Relaxed structures: In0.5Ga0.5As/In0.9375Ga0.0625As0.3125P0.6875 on InP(001)

Each layer is strained to the substrate's lattice, and an alloy is one quasirandom cell.

A superlattice of the two layers (As33Ga13In35P15), relaxed in r2SCAN:
96
Lattice="8.3226 0 0 0 8.3226 0 0 0 35.4177" pbc="T T T"
Ga 8.295 4.235 0.649
Ga 4.179 4.189 0.696
Ga 4.197 8.296 0.737
In 8.285 8.26 0.735
As 2.067 4.183 1.985
As 6.245 4.257 2.077
As 2.188 8.316 2.12
As 6.131 8.228 2.232
In 2.114 2.132 3.608
In 6.215 2.129 3.627
In 2.116 6.203 3.634
Ga 6.197 6.193 3.603
As 8.204 6.236 5.008
As 0.008 2.077 5.134
As 4.274 6.132 5.131
As 4.16 2.195 5.236
Ga 4.203 4.197 6.64
In 8.286 4.198 6.635
In 4.198 8.292 6.633
In 8.276 8.277 6.638
As 2.188 4.267 8.033
As 6.137 4.162 8.151
As 2.079 8.213 8.152
As 6.235 0.007 8.269
In 2.117 2.117 9.543
Ga 2.123 6.199 9.533
Ga 6.208 6.208 9.548
Ga 6.2 2.122 9.568
As 0.004 6.129 10.835
As 8.219 2.2 10.945
As 4.164 6.234 10.956
As 4.262 2.084 11.067
In 8.296 8.291 12.32
Ga 4.193 4.196 12.375
Ga 8.284 4.203 12.353
Ga 4.198 8.284 12.364
As 2.175 0.006 13.729
As 2.074 4.162 13.662
As 6.242 4.27 13.782
As 6.158 8.217 13.832
In 2.108 2.103 15.276
In 6.218 2.089 15.265
In 2.096 6.226 15.262
Ga 6.222 6.238 15.272
As 4.26 6.233 16.739
As 8.222 6.257 16.697
As 8.317 2.064 16.8
As 4.17 2.085 16.865
In 8.264 4.189 18.294
In 8.299 8.291 18.35
In 4.223 4.202 18.366
In 4.185 8.279 18.375
As 2.06 4.197 19.818
P 2.07 8.277 19.812
P 6.267 4.189 19.86
P 6.253 8.288 19.869
In 2.076 2.032 21.28
In 6.251 2.085 21.279
In 6.289 6.231 21.388
In 2.032 6.28 21.388
As 0 2.081 22.847
As 4.165 2.083 22.834
P 0.008 6.233 22.918
As 4.152 6.23 22.904
In 4.183 0.022 24.416
In 0.025 4.167 24.418
In 8.305 8.305 24.385
In 4.136 4.128 24.453
P 6.251 4.164 25.866
P 6.253 8.32 25.864
As 2.073 0.097 25.956
P 2.072 4.062 25.962
In 6.251 2.075 27.316
In 6.246 6.249 27.326
Ga 2.074 2.124 27.363
In 2.079 6.203 27.368
P 0.092 2.082 28.707
P 4.072 2.074 28.696
P 8.312 6.246 28.806
P 4.174 6.254 28.793
In 0.026 0.031 30.236
In 4.133 0.024 30.242
In 4.184 4.142 30.186
In 8.303 4.135 30.212
P 6.246 0.017 31.686
P 6.231 4.143 31.677
As 2.095 4.153 31.731
P 2.074 0.008 31.752
In 6.261 6.234 33.143
In 6.224 2.087 33.164
In 2.055 6.271 33.24
In 2.1 2.05 33.264
As 8.286 2.16 34.75
P 8.293 6.167 34.686
As 4.202 2.066 34.821
As 4.185 6.258 34.754
